Relaxed surfaces of SeAlSiAs (P-3m1)

Miller indices refer to the conventional cell with roughly a = 3.7 Å, c = 15.4 Å. A slab's termination, or an adsorbate's site, needn't be the most stable one. Unless it was free, the lattice is the bulk crystal's, which may come from another functional.

A (0001) slab (2 Al, 2 As, 2 Se and 2 Si atoms), relaxed in r2SCAN+rVV10:
8
Lattice="3.6644 0 0 -1.8322 3.1735 0 0 0 26.2836" pbc="T T F"
Se 0 2.116 6.75
Al 1.832 1.058 7.922
Si 1.832 1.058 10.366
As 0 2.116 11.459
As 1.832 1.058 14.824
Si 0 2.116 15.917
Al 0 2.116 18.361
Se 1.832 1.058 19.533

A (0001) slab (2 Al, 2 As, 2 Se and 2 Si atoms), relaxed in r2SCAN+rVV10:
8
Lattice="3.6644 0 0 -1.8322 3.1735 0 0 0 26.4275" pbc="T T F"
As 1.832 1.058 6.796
Si 0 2.116 7.888
Al 0 2.116 10.331
Se 1.832 1.058 11.503
Se 0 2.116 14.924
Al 1.832 1.058 16.096
Si 1.832 1.058 18.54
As 0 2.116 19.631

A (0001) slab (4 Al, 4 As, 4 Se and 4 Si atoms), relaxed in r2SCAN+rVV10 with the first 8 atoms held:
16
Lattice="3.6644 0 0 -1.8322 3.1735 0 0 0 41.844" pbc="T T F"
As 1.832 1.058 14.668
Si 0 2.116 15.746
Al 0 2.116 18.168
Se 1.832 1.058 19.324
Se 0 2.116 22.52
Al 1.832 1.058 23.676
Si 1.832 1.058 26.098
As 0 2.116 27.176
Se 0 2.116 6.588
Al 1.832 1.058 7.76
Si 1.832 1.058 10.203
As 0 2.116 11.296
As 1.832 1.058 30.548
Si 0 2.116 31.641
Al 0 2.116 34.084
Se 1.832 1.058 35.256
